Relaxed structures from a DFT study of these cases:
- the reaction ZnCl2* + THF(g) → ZnCl2(THF)* at a top Zn atom (originally bonded to 3 O) on bare wurtzite ZnO(10-10)
- the reaction ZnCl2(THF)* + 2 H* (on O) → Zn vacancy holding 2 H + ZnCl2(THF)(g) at a top Zn atom (originally bonded to 3 O) on bare wurtzite ZnO(10-10)
- the reaction Zn* + 2 HCl(g) + THF(g) → Zn vacancy holding 2 H + ZnCl2(THF)(g) at a top Zn atom (originally bonded to 3 O) on bare wurtzite ZnO(10-10)
- the etch reaction ZnO(s) + 2 HCl(g) + THF(g) → ZnCl2(THF)(g) + H2O(g) of bulk ZnO (P63mc)
- a top Zn atom (originally bonded to 3 O) carrying 2 Cl (the surface has 2 H on its O atoms) on bare wurtzite ZnO(10-10)
- a top Zn atom (originally bonded to 3 O) carrying 2 Cl and 1 THF (the surface has 2 H on its O atoms) on bare wurtzite ZnO(10-10)

They can include metastable forms and reference structures, such as a clean host or a free molecule. Learned potentials proposed many of the starting structures, and made any amorphous part.

A slab (C4Cl2H10O65Zn64), relaxed in r2SCAN+rVV10 with the first 64 atoms held:
145
Lattice="12.232 0 0 -5.4269 10.9622 0 0 0 30" pbc="T T F"
O 2.527 0.332 6
O 8.643 0.332 6
O 4.228 3.072 6
O 10.344 3.072 6
O -0.187 5.813 6
O 5.929 5.813 6
O 1.514 8.554 6
O 7.63 8.554 6
Zn 0.992 1.289 6.344
Zn 7.108 1.289 6.344
Zn 2.693 4.03 6.344
Zn 8.809 4.03 6.344
Zn -1.722 6.77 6.344
Zn 4.394 6.77 6.344
Zn -0.02 9.511 6.344
Zn 6.096 9.511 6.344
Zn 3.892 1.382 6.815
Zn 10.008 1.382 6.815
Zn -0.522 4.123 6.815
Zn 5.593 4.123 6.815
Zn 1.179 6.863 6.815
Zn 7.295 6.863 6.815
Zn -3.236 9.604 6.815
Zn 2.88 9.604 6.815
O 5.562 0.35 6.964
O 11.678 0.35 6.964
O 1.147 3.091 6.964
O 7.263 3.091 6.964
O 2.848 5.832 6.964
O 8.964 5.832 6.964
O -1.566 8.572 6.964
O 4.55 8.572 6.964
O 3.349 1.715 8.765
O 9.465 1.715 8.765
O -1.066 4.455 8.765
O 5.05 4.455 8.765
O 0.635 7.196 8.765
O 6.751 7.196 8.765
O -3.779 9.936 8.765
O 2.336 9.936 8.765
Zn 6.102 0.01 8.878
Zn 12.218 0.01 8.878
Zn 1.687 2.75 8.878
Zn 7.803 2.75 8.878
Zn 3.389 5.491 8.878
Zn 9.505 5.491 8.878
Zn -1.026 8.231 8.878
Zn 5.09 8.231 8.878
Zn 3.021 0.02 9.675
Zn 9.136 0.02 9.675
Zn 4.722 2.76 9.675
Zn 10.838 2.76 9.675
Zn 0.307 5.501 9.675
Zn 6.423 5.501 9.675
Zn 2.008 8.242 9.675
Zn 8.124 8.242 9.675
O 0.285 1.722 9.758
O 6.401 1.722 9.758
O 1.986 4.463 9.758
O 8.102 4.463 9.758
O -2.428 7.203 9.758
O 3.688 7.203 9.758
O -0.727 9.944 9.758
O 5.389 9.944 9.758
O 7.588 8.572 11.522
O 2.498 0.357 11.561
O 8.584 0.367 11.554
Zn 0.815 1.385 11.643
Zn 6.894 1.397 11.639
O 4.213 3.066 11.615
O 10.31 3.091 11.56
Zn 2.538 4.119 11.638
Zn 8.628 4.124 11.619
O -0.206 5.82 11.561
O 5.9 5.832 11.558
Zn -1.88 6.861 11.614
Zn 4.236 6.891 11.648
O 1.483 8.574 11.553
Zn -0.185 9.623 11.642
Zn 5.921 9.609 11.646
Zn 10.003 1.369 12.423
Zn -0.511 4.109 12.435
Zn 1.205 6.857 12.428
Zn -3.207 9.568 12.362
Zn 2.876 9.613 12.441
Zn 3.86 1.354 12.539
O 7.239 3.11 12.541
Zn 5.573 4.174 12.514
O 8.956 5.823 12.508
Zn 7.277 6.897 12.498
O -1.554 8.546 12.531
O 5.545 0.349 12.572
O 11.664 0.354 12.555
O 1.154 3.082 12.562
O 2.868 5.815 12.556
O 4.535 8.588 12.56
O -3.831 9.859 14.227
O 9.43 1.743 14.34
O -1.119 4.49 14.342
O 0.637 7.218 14.321
O 6.858 7.269 14.324
O 2.28 9.957 14.343
Zn 7.711 2.671 14.395
Zn -2.751 5.656 14.368
Zn 6.012 0.009 14.531
Zn 12.177 0.002 14.514
O 3.313 1.592 14.48
Zn 1.701 2.733 14.509
O 5.129 4.48 14.473
Zn 3.408 5.493 14.506
Zn 5.198 8.236 14.517
Zn -1.068 8.264 14.463
H -4.094 8.965 14.532
Zn -1.224 2.665 14.901
Zn 0.465 5.408 14.918
Zn 2.218 8.136 14.925
Zn 3.829 10.885 14.946
Zn 4.82 2.659 15.015
O 0.294 1.707 15.292
O 6.391 1.715 15.348
O 8.118 4.442 15.257
O 2.004 4.452 15.296
Zn 6.463 5.685 15.275
O 3.758 7.197 15.293
O -0.748 9.911 15.344
O 5.362 9.962 15.322
O -2.326 7.162 15.392
Zn -2.411 10.793 15.376
H 8.301 4.364 16.201
H 0.505 7.141 16.863
Zn -3.334 7.742 16.853
H -1.684 5.479 17.238
Cl -3.532 9.981 17.296
Cl 7.106 6.409 17.457
H -0.885 8.919 17.626
C 0.436 7.203 17.956
H 0.531 5.009 18.082
C -1.478 5.845 18.252
O -1.901 7.235 18.313
H 1.393 7.559 18.338
C -0.722 8.104 18.331
C 0.013 5.855 18.538
H -2.074 5.287 18.974
H -0.627 8.499 19.346
H 0.199 5.833 19.614

A slab (C4Cl2H10O65Zn64), relaxed in r2SCAN+rVV10 with the first 64 atoms held:
145
Lattice="12.232 0 0 -5.4269 10.9622 0 0 0 30" pbc="T T F"
O 2.527 0.332 6
O 8.643 0.332 6
O 4.228 3.072 6
O 10.344 3.072 6
O -0.187 5.813 6
O 5.929 5.813 6
O 1.514 8.554 6
O 7.63 8.554 6
Zn 0.992 1.289 6.344
Zn 7.108 1.289 6.344
Zn 2.693 4.03 6.344
Zn 8.809 4.03 6.344
Zn -1.722 6.77 6.344
Zn 4.394 6.77 6.344
Zn -0.02 9.511 6.344
Zn 6.096 9.511 6.344
Zn 3.892 1.382 6.815
Zn 10.008 1.382 6.815
Zn -0.522 4.123 6.815
Zn 5.593 4.123 6.815
Zn 1.179 6.863 6.815
Zn 7.295 6.863 6.815
Zn -3.236 9.604 6.815
Zn 2.88 9.604 6.815
O 5.562 0.35 6.964
O 11.678 0.35 6.964
O 1.147 3.091 6.964
O 7.263 3.091 6.964
O 2.848 5.832 6.964
O 8.964 5.832 6.964
O -1.566 8.572 6.964
O 4.55 8.572 6.964
O 3.349 1.715 8.765
O 9.465 1.715 8.765
O -1.066 4.455 8.765
O 5.05 4.455 8.765
O 0.635 7.196 8.765
O 6.751 7.196 8.765
O -3.779 9.936 8.765
O 2.336 9.936 8.765
Zn 6.102 0.01 8.878
Zn 12.218 0.01 8.878
Zn 1.687 2.75 8.878
Zn 7.803 2.75 8.878
Zn 3.389 5.491 8.878
Zn 9.505 5.491 8.878
Zn -1.026 8.231 8.878
Zn 5.09 8.231 8.878
Zn 3.021 0.02 9.675
Zn 9.136 0.02 9.675
Zn 4.722 2.76 9.675
Zn 10.838 2.76 9.675
Zn 0.307 5.501 9.675
Zn 6.423 5.501 9.675
Zn 2.008 8.242 9.675
Zn 8.124 8.242 9.675
O 0.285 1.722 9.758
O 6.401 1.722 9.758
O 1.986 4.463 9.758
O 8.102 4.463 9.758
O -2.428 7.203 9.758
O 3.688 7.203 9.758
O -0.727 9.944 9.758
O 5.389 9.944 9.758
O 7.587 8.571 11.521
O 2.496 0.355 11.56
O 8.584 0.366 11.554
Zn 0.814 1.384 11.642
Zn 6.896 1.396 11.638
O 4.212 3.067 11.613
O 10.309 3.094 11.561
Zn 2.535 4.12 11.638
Zn 8.631 4.131 11.622
O -0.207 5.821 11.56
O 5.904 5.834 11.558
Zn -1.881 6.859 11.615
Zn 4.238 6.892 11.647
O 1.481 8.574 11.553
Zn -0.19 9.618 11.645
Zn 5.921 9.61 11.645
Zn 10 1.372 12.423
Zn -0.513 4.113 12.439
Zn 1.202 6.857 12.43
Zn -3.205 9.565 12.358
Zn 2.875 9.611 12.442
Zn 3.861 1.354 12.532
O 7.241 3.11 12.538
Zn 5.575 4.173 12.509
O 8.961 5.825 12.527
Zn 7.28 6.897 12.5
O -1.556 8.54 12.543
O 5.545 0.349 12.567
O 11.661 0.355 12.552
O 1.151 3.082 12.557
O 2.867 5.818 12.55
O 4.535 8.589 12.56
O -3.839 9.855 14.219
O 9.427 1.745 14.34
O -1.113 4.496 14.348
O 0.632 7.214 14.323
O 6.863 7.279 14.325
O 2.276 9.957 14.343
Zn 7.709 2.676 14.394
Zn -2.743 5.663 14.39
Zn 6.009 0.011 14.526
Zn 12.171 0.004 14.51
O 3.314 1.589 14.472
Zn 1.701 2.728 14.501
O 5.134 4.481 14.465
Zn 3.414 5.496 14.497
Zn 5.197 8.24 14.515
Zn -1.078 8.25 14.481
H -4.112 8.963 14.521
Zn -1.226 2.669 14.898
Zn 0.481 5.399 14.93
Zn 2.211 8.134 14.923
Zn 3.824 10.886 14.946
Zn 4.816 2.663 15.009
O 0.292 1.708 15.286
O 6.387 1.717 15.344
O 2.023 4.442 15.282
O 8.116 4.445 15.261
Zn 6.458 5.69 15.269
O 3.756 7.2 15.285
O -0.755 9.912 15.333
O 5.359 9.965 15.322
Zn -2.416 10.791 15.359
O -2.315 7.148 15.454
H 8.285 4.36 16.208
H 0.132 6.718 16.744
Zn -3.373 7.754 16.866
Cl -3.582 10.003 17.267
Cl 7.054 6.423 17.446
H -0.126 8.883 17.43
H -1.749 5.511 17.536
C 0.061 6.744 17.836
H 0.914 6.205 18.248
C -1.27 6.138 18.288
C -0.015 8.22 18.293
O -2.143 7.263 18.532
H 0.862 8.528 18.864
C -1.283 8.261 19.133
H -1.815 9.208 19.108
H -1.168 5.583 19.225
H -1.103 7.958 20.17

A slab (C4Cl2H10O65Zn64), relaxed in r2SCAN+rVV10 with the first 64 atoms held:
145
Lattice="12.232 0 0 -5.4269 10.9622 0 0 0 30" pbc="T T F"
O 2.527 0.332 6
O 8.643 0.332 6
O 4.228 3.072 6
O 10.344 3.072 6
O -0.187 5.813 6
O 5.929 5.813 6
O 1.514 8.554 6
O 7.63 8.554 6
Zn 0.992 1.289 6.344
Zn 7.108 1.289 6.344
Zn 2.693 4.03 6.344
Zn 8.809 4.03 6.344
Zn -1.722 6.77 6.344
Zn 4.394 6.77 6.344
Zn -0.02 9.511 6.344
Zn 6.096 9.511 6.344
Zn 3.892 1.382 6.815
Zn 10.008 1.382 6.815
Zn -0.522 4.123 6.815
Zn 5.593 4.123 6.815
Zn 1.179 6.863 6.815
Zn 7.295 6.863 6.815
Zn -3.236 9.604 6.815
Zn 2.88 9.604 6.815
O 5.562 0.35 6.964
O 11.678 0.35 6.964
O 1.147 3.091 6.964
O 7.263 3.091 6.964
O 2.848 5.832 6.964
O 8.964 5.832 6.964
O -1.566 8.572 6.964
O 4.55 8.572 6.964
O 3.349 1.715 8.765
O 9.465 1.715 8.765
O -1.066 4.455 8.765
O 5.05 4.455 8.765
O 0.635 7.196 8.765
O 6.751 7.196 8.765
O -3.779 9.936 8.765
O 2.336 9.936 8.765
Zn 6.102 0.01 8.878
Zn 12.218 0.01 8.878
Zn 1.687 2.75 8.878
Zn 7.803 2.75 8.878
Zn 3.389 5.491 8.878
Zn 9.505 5.491 8.878
Zn -1.026 8.231 8.878
Zn 5.09 8.231 8.878
Zn 3.021 0.02 9.675
Zn 9.136 0.02 9.675
Zn 4.722 2.76 9.675
Zn 10.838 2.76 9.675
Zn 0.307 5.501 9.675
Zn 6.423 5.501 9.675
Zn 2.008 8.242 9.675
Zn 8.124 8.242 9.675
O 0.285 1.722 9.758
O 6.401 1.722 9.758
O 1.986 4.463 9.758
O 8.102 4.463 9.758
O -2.428 7.203 9.758
O 3.688 7.203 9.758
O -0.727 9.944 9.758
O 5.389 9.944 9.758
O 7.598 8.592 11.521
O 2.507 0.335 11.558
O 8.588 0.376 11.555
Zn 6.894 1.399 11.639
O 4.217 3.069 11.614
O 10.314 3.087 11.559
Zn 2.531 4.105 11.637
Zn 8.642 4.11 11.613
O -0.211 5.811 11.562
O 5.882 5.835 11.563
Zn -1.872 6.874 11.612
Zn 4.208 6.892 11.641
O 1.479 8.574 11.555
Zn -0.204 9.629 11.646
Zn 5.933 9.63 11.647
Zn 0.827 1.355 11.651
Zn 7.316 6.877 12.349
Zn 10.023 1.361 12.427
Zn -0.494 4.091 12.429
Zn 1.187 6.861 12.432
Zn 2.854 9.631 12.441
Zn 3.855 1.342 12.537
O 7.238 3.122 12.536
Zn 5.569 4.166 12.512
O 8.954 5.819 12.511
O -1.558 8.545 12.525
O 4.525 8.593 12.539
Zn -3.246 9.591 12.52
O 11.668 0.35 12.577
O 5.557 0.351 12.577
O 1.161 3.064 12.567
O 2.855 5.811 12.55
O 6.808 7.303 14.244
O 9.429 1.772 14.335
O -1.105 4.46 14.34
O 0.617 7.202 14.328
O -3.797 9.802 14.325
Zn 7.718 2.694 14.387
Zn -2.705 5.62 14.358
O 2.299 9.968 14.354
Zn 6.015 0.025 14.546
O 3.359 1.626 14.468
Zn 1.71 2.694 14.523
O 5.159 4.54 14.479
Zn 3.387 5.484 14.49
H 7.492 7.949 14.535
Zn -1.101 8.274 14.455
Zn 5.054 8.319 14.477
Zn -5.356 10.874 14.568
Zn -1.19 2.624 14.9
Zn 0.474 5.388 14.918
Zn 2.17 8.148 14.934
Zn 4.838 2.693 15.012
Zn 3.844 10.928 14.951
O 0.308 1.676 15.317
O 6.406 1.743 15.347
O 2.012 4.431 15.294
O 8.1 4.483 15.263
O 3.731 7.195 15.271
O 5.362 9.977 15.328
Zn -2.423 10.75 15.295
Zn 6.453 5.688 15.355
O -2.353 7.145 15.375
O -0.719 9.9 15.355
H 8.336 4.382 16.194
Zn -3.228 7.923 16.826
H 0.592 7.123 16.887
H -1.663 5.539 17.169
Cl 7.08 6.611 17.372
Cl -3.395 10.076 17.425
H -0.757 8.935 17.662
C 0.499 7.165 17.98
H 0.515 4.967 18.057
C -1.468 5.87 18.197
O -1.844 7.271 18.282
C -0.636 8.098 18.35
H 1.458 7.478 18.391
C 0.016 5.82 18.52
H -2.1 5.316 18.891
H -0.553 8.465 19.375
H 0.174 5.767 19.599

A slab (C4Cl2H10O65Zn64), relaxed in r2SCAN+rVV10 with the first 64 atoms held:
145
Lattice="12.232 0 0 -5.4269 10.9622 0 0 0 30" pbc="T T F"
O 2.527 0.332 6
O 8.643 0.332 6
O 4.228 3.072 6
O 10.344 3.072 6
O -0.187 5.813 6
O 5.929 5.813 6
O 1.514 8.554 6
O 7.63 8.554 6
Zn 0.992 1.289 6.344
Zn 7.108 1.289 6.344
Zn 2.693 4.03 6.344
Zn 8.809 4.03 6.344
Zn -1.722 6.77 6.344
Zn 4.394 6.77 6.344
Zn -0.02 9.511 6.344
Zn 6.096 9.511 6.344
Zn 3.892 1.382 6.815
Zn 10.008 1.382 6.815
Zn -0.522 4.123 6.815
Zn 5.593 4.123 6.815
Zn 1.179 6.863 6.815
Zn 7.295 6.863 6.815
Zn -3.236 9.604 6.815
Zn 2.88 9.604 6.815
O 5.562 0.35 6.964
O 11.678 0.35 6.964
O 1.147 3.091 6.964
O 7.263 3.091 6.964
O 2.848 5.832 6.964
O 8.964 5.832 6.964
O -1.566 8.572 6.964
O 4.55 8.572 6.964
O 3.349 1.715 8.765
O 9.465 1.715 8.765
O -1.066 4.455 8.765
O 5.05 4.455 8.765
O 0.635 7.196 8.765
O 6.751 7.196 8.765
O -3.779 9.936 8.765
O 2.336 9.936 8.765
Zn 6.102 0.01 8.878
Zn 12.218 0.01 8.878
Zn 1.687 2.75 8.878
Zn 7.803 2.75 8.878
Zn 3.389 5.491 8.878
Zn 9.505 5.491 8.878
Zn -1.026 8.231 8.878
Zn 5.09 8.231 8.878
Zn 3.021 0.02 9.675
Zn 9.136 0.02 9.675
Zn 4.722 2.76 9.675
Zn 10.838 2.76 9.675
Zn 0.307 5.501 9.675
Zn 6.423 5.501 9.675
Zn 2.008 8.242 9.675
Zn 8.124 8.242 9.675
O 0.285 1.722 9.758
O 6.401 1.722 9.758
O 1.986 4.463 9.758
O 8.102 4.463 9.758
O -2.428 7.203 9.758
O 3.688 7.203 9.758
O -0.727 9.944 9.758
O 5.389 9.944 9.758
O 4.156 3.073 11.549
O 5.906 5.867 11.55
O 2.53 0.336 11.58
O 8.604 0.342 11.551
Zn 6.908 1.341 11.603
Zn 0.863 1.379 11.632
O 10.325 3.079 11.564
Zn 8.672 4.152 11.589
O -0.226 5.826 11.568
Zn -1.914 6.871 11.646
Zn 4.218 6.88 11.644
O 7.621 8.546 11.557
O 1.496 8.596 11.576
Zn -0.202 9.63 11.649
Zn 5.955 9.574 11.617
Zn 2.497 4.139 11.656
Zn 10.053 1.325 12.392
O 7.213 3.117 12.368
Zn 5.531 4.155 12.402
Zn 1.16 6.886 12.448
O 11.705 0.311 12.534
Zn 3.889 1.398 12.522
Zn -0.518 4.117 12.456
O -1.553 8.554 12.549
Zn -3.252 9.574 12.527
Zn 2.897 9.621 12.495
O 5.565 0.354 12.6
O 1.138 3.071 12.591
O 2.826 5.847 12.56
O 8.958 5.798 12.573
Zn 7.295 6.89 12.551
O 4.564 8.585 12.575
Zn 7.834 2.712 14.116
O 9.498 1.699 14.263
O 5.034 4.424 14.286
Zn 0.115 0.006 14.403
O -1.118 4.485 14.38
O 6.781 7.118 14.41
O 0.579 7.216 14.375
Zn 5.148 8.107 14.434
O -3.733 9.927 14.367
O 2.372 9.978 14.397
Zn 6.102 0.047 14.536
O 3.428 1.73 14.46
Zn 1.718 2.717 14.545
Zn 3.398 5.496 14.513
Zn 9.398 5.462 14.484
Zn -1.099 8.28 14.489
Zn -1.215 2.65 14.929
Zn 0.477 5.395 14.946
Zn 6.531 5.375 15.012
Zn 2.143 8.162 14.961
Zn -2.246 10.845 15.006
H -3.346 7.709 15.158
Zn 9.111 0.096 15.307
O 0.295 1.678 15.325
O 6.552 1.801 15.272
Zn 4.847 2.752 15.277
O 8.07 4.261 15.341
O 2.006 4.446 15.314
O -2.524 7.199 15.271
O 3.694 7.222 15.309
O 5.365 9.961 15.318
O -0.659 9.932 15.357
H 5.654 9.815 16.227
Zn 7.497 2.871 16.78
H -1.586 5.72 16.993
H 10.336 3.341 17.125
Cl 8.733 0.938 17.411
Cl 5.397 3.686 17.417
H 7.969 5.812 17.38
C 10.106 3.904 18.037
C -1.602 5.328 18.015
O 8.66 4.009 18.158
C 8.295 5.408 18.344
H -0.602 5.401 18.441
H -2.669 7.151 18.592
C -2.665 6.084 18.812
H 10.467 3.324 18.887
H 7.47 5.431 19.053
H -2.522 5.942 19.885

A slab (C4Cl2H10O65Zn64), relaxed in r2SCAN+rVV10 with the first 64 atoms held:
145
Lattice="12.232 0 0 -5.4269 10.9622 0 0 0 30" pbc="T T F"
O 2.527 0.332 6
O 8.643 0.332 6
O 4.228 3.072 6
O 10.344 3.072 6
O -0.187 5.813 6
O 5.929 5.813 6
O 1.514 8.554 6
O 7.63 8.554 6
Zn 0.992 1.289 6.344
Zn 7.108 1.289 6.344
Zn 2.693 4.03 6.344
Zn 8.809 4.03 6.344
Zn -1.722 6.77 6.344
Zn 4.394 6.77 6.344
Zn -0.02 9.511 6.344
Zn 6.096 9.511 6.344
Zn 3.892 1.382 6.815
Zn 10.008 1.382 6.815
Zn -0.522 4.123 6.815
Zn 5.593 4.123 6.815
Zn 1.179 6.863 6.815
Zn 7.295 6.863 6.815
Zn -3.236 9.604 6.815
Zn 2.88 9.604 6.815
O 5.562 0.35 6.964
O 11.678 0.35 6.964
O 1.147 3.091 6.964
O 7.263 3.091 6.964
O 2.848 5.832 6.964
O 8.964 5.832 6.964
O -1.566 8.572 6.964
O 4.55 8.572 6.964
O 3.349 1.715 8.765
O 9.465 1.715 8.765
O -1.066 4.455 8.765
O 5.05 4.455 8.765
O 0.635 7.196 8.765
O 6.751 7.196 8.765
O -3.779 9.936 8.765
O 2.336 9.936 8.765
Zn 6.102 0.01 8.878
Zn 12.218 0.01 8.878
Zn 1.687 2.75 8.878
Zn 7.803 2.75 8.878
Zn 3.389 5.491 8.878
Zn 9.505 5.491 8.878
Zn -1.026 8.231 8.878
Zn 5.09 8.231 8.878
Zn 3.021 0.02 9.675
Zn 9.136 0.02 9.675
Zn 4.722 2.76 9.675
Zn 10.838 2.76 9.675
Zn 0.307 5.501 9.675
Zn 6.423 5.501 9.675
Zn 2.008 8.242 9.675
Zn 8.124 8.242 9.675
O 0.285 1.722 9.758
O 6.401 1.722 9.758
O 1.986 4.463 9.758
O 8.102 4.463 9.758
O -2.428 7.203 9.758
O 3.688 7.203 9.758
O -0.727 9.944 9.758
O 5.389 9.944 9.758
O 7.616 8.568 11.545
O 2.502 0.329 11.565
O 8.605 0.356 11.551
Zn 0.837 1.374 11.636
Zn 6.925 1.384 11.618
O 4.178 3.088 11.56
O 10.308 3.07 11.574
Zn 8.644 4.144 11.612
O -0.213 5.824 11.566
O 5.91 5.829 11.567
Zn -1.891 6.883 11.634
Zn 4.235 6.86 11.636
O 1.485 8.577 11.562
Zn -0.201 9.618 11.631
Zn 5.952 9.595 11.62
Zn 2.503 4.134 11.655
Zn -0.527 4.113 12.442
Zn 1.179 6.87 12.446
Zn 2.896 9.61 12.438
O 5.554 0.359 12.543
Zn 10.012 1.345 12.453
Zn 3.868 1.389 12.479
O 7.24 3.101 12.487
Zn 5.553 4.131 12.469
O 8.972 5.822 12.529
Zn 7.308 6.9 12.514
O 4.556 8.58 12.543
Zn -3.255 9.572 12.535
O 11.674 0.328 12.558
O 1.134 3.072 12.579
O 2.848 5.835 12.574
O -1.549 8.564 12.551
Zn 7.848 2.807 14.319
O 2.353 9.942 14.323
Zn 0.118 0.01 14.416
O 3.388 1.697 14.392
O 9.471 1.68 14.364
O 5.057 4.405 14.396
O -1.101 4.487 14.367
Zn 9.439 5.527 14.445
O 0.591 7.203 14.367
O 6.768 7.18 14.352
Zn 5.123 8.116 14.4
O -3.737 9.926 14.373
Zn 0.658 10.956 14.424
Zn 1.702 2.705 14.53
Zn 3.412 5.494 14.527
Zn -1.069 8.289 14.485
Zn -1.222 2.667 14.941
Zn 0.501 5.379 14.928
Zn 6.598 5.431 14.94
Zn 2.147 8.151 14.962
Zn -2.244 10.83 15.015
O 6.504 1.732 15.244
H -3.308 7.76 15.164
Zn 9.097 0.018 15.271
O 0.282 1.684 15.339
Zn 4.77 2.706 15.271
O 2.024 4.426 15.313
O 8.124 4.415 15.311
O -2.492 7.241 15.275
O 3.702 7.222 15.323
O 5.371 9.952 15.316
O -0.644 9.941 15.361
H 5.644 9.769 16.222
H 9.614 3.425 16.838
Zn 6.89 1.83 17.12
H 8.716 5.949 17.352
Cl 8.328 0.085 17.483
Cl 4.761 2.496 17.644
H 6.658 4.783 17.661
C 9.423 3.331 17.916
O 7.981 3.235 18.09
H 9.858 2.417 18.312
H -1.484 5.008 18.279
C 8.614 5.513 18.347
C 7.432 4.56 18.395
C 9.805 4.6 18.643
H 8.51 6.319 19.074
H 6.975 4.485 19.384
H 9.901 4.409 19.715

A slab (C4Cl2H10O65Zn64), relaxed in r2SCAN+rVV10 with the first 64 atoms held:
145
Lattice="12.232 0 0 -5.4269 10.9622 0 0 0 30" pbc="T T F"
O 2.527 0.332 6
O 8.643 0.332 6
O 4.228 3.072 6
O 10.344 3.072 6
O -0.187 5.813 6
O 5.929 5.813 6
O 1.514 8.554 6
O 7.63 8.554 6
Zn 0.992 1.289 6.344
Zn 7.108 1.289 6.344
Zn 2.693 4.03 6.344
Zn 8.809 4.03 6.344
Zn -1.722 6.77 6.344
Zn 4.394 6.77 6.344
Zn -0.02 9.511 6.344
Zn 6.096 9.511 6.344
Zn 3.892 1.382 6.815
Zn 10.008 1.382 6.815
Zn -0.522 4.123 6.815
Zn 5.593 4.123 6.815
Zn 1.179 6.863 6.815
Zn 7.295 6.863 6.815
Zn -3.236 9.604 6.815
Zn 2.88 9.604 6.815
O 5.562 0.35 6.964
O 11.678 0.35 6.964
O 1.147 3.091 6.964
O 7.263 3.091 6.964
O 2.848 5.832 6.964
O 8.964 5.832 6.964
O -1.566 8.572 6.964
O 4.55 8.572 6.964
O 3.349 1.715 8.765
O 9.465 1.715 8.765
O -1.066 4.455 8.765
O 5.05 4.455 8.765
O 0.635 7.196 8.765
O 6.751 7.196 8.765
O -3.779 9.936 8.765
O 2.336 9.936 8.765
Zn 6.102 0.01 8.878
Zn 12.218 0.01 8.878
Zn 1.687 2.75 8.878
Zn 7.803 2.75 8.878
Zn 3.389 5.491 8.878
Zn 9.505 5.491 8.878
Zn -1.026 8.231 8.878
Zn 5.09 8.231 8.878
Zn 3.021 0.02 9.675
Zn 9.136 0.02 9.675
Zn 4.722 2.76 9.675
Zn 10.838 2.76 9.675
Zn 0.307 5.501 9.675
Zn 6.423 5.501 9.675
Zn 2.008 8.242 9.675
Zn 8.124 8.242 9.675
O 0.285 1.722 9.758
O 6.401 1.722 9.758
O 1.986 4.463 9.758
O 8.102 4.463 9.758
O -2.428 7.203 9.758
O 3.688 7.203 9.758
O -0.727 9.944 9.758
O 5.389 9.944 9.758
O 8.573 0.354 11.537
O 10.306 3.123 11.539
O 7.613 8.575 11.544
O 2.511 0.317 11.555
Zn 0.875 1.395 11.605
O 4.174 3.056 11.582
Zn 8.62 4.123 11.634
O -0.201 5.785 11.584
O 5.889 5.852 11.577
Zn -1.867 6.837 11.614
O 1.517 8.582 11.583
Zn -0.173 9.63 11.634
Zn 5.928 9.577 11.6
Zn 6.901 1.408 11.655
Zn 2.505 4.118 11.659
Zn 4.202 6.898 11.654
O 11.635 0.372 12.389
Zn 9.975 1.401 12.394
Zn 5.549 4.129 12.444
Zn 1.172 6.87 12.444
Zn 7.333 6.871 12.39
Zn 3.86 1.334 12.534
O 7.225 3.122 12.547
Zn -0.52 4.066 12.489
O -1.521 8.52 12.512
Zn -3.193 9.562 12.514
Zn 2.878 9.657 12.507
O 5.564 0.339 12.582
O 1.15 3.055 12.599
O 2.842 5.829 12.564
O 8.972 5.826 12.555
O 4.553 8.596 12.59
Zn -5.319 10.907 14.133
O 9.422 1.758 14.229
O -3.763 9.853 14.313
O 3.313 1.649 14.426
O -1.074 4.394 14.413
O 5.045 4.492 14.382
Zn 9.482 5.429 14.437
O 0.618 7.214 14.369
O 6.795 7.262 14.35
Zn -1.073 8.328 14.433
O 2.389 10 14.445
Zn 7.766 2.769 14.489
Zn 3.361 5.518 14.515
Zn 5.086 8.362 14.511
Zn 6.051 0.027 14.554
Zn 1.655 2.683 14.566
H 7.561 7.783 14.672
Zn 0.466 5.396 14.941
Zn 4.824 2.651 14.981
Zn 6.587 5.409 14.999
Zn 2.16 8.173 14.958
Zn 9.275 0.086 15.174
Zn 10.861 2.637 15.178
O 0.21 1.578 15.265
O 6.4 1.745 15.319
O 1.998 4.427 15.307
O 8.121 4.466 15.349
O -2.386 7.144 15.26
O 3.744 7.244 15.301
O -0.731 9.933 15.343
O 5.507 10.076 15.306
Zn -2.422 10.809 15.335
H -2.39 7.175 16.219
Zn 11.991 0.176 16.742
H 5.602 6.961 16.86
H 7.489 8.467 16.85
Cl 10.033 1.46 17.267
Cl 1.973 0.163 17.428
H 4.225 9.183 17.398
C 6.987 8.332 17.811
C 6.033 7.149 17.851
O 6.165 9.512 18.069
H 6.517 6.241 18.213
C 4.8 9.097 18.327
H 3.978 7.106 18.612
H 7.741 8.291 18.6
C 4.91 7.65 18.76
H 4.394 9.775 19.077
H 5.2 7.582 19.811
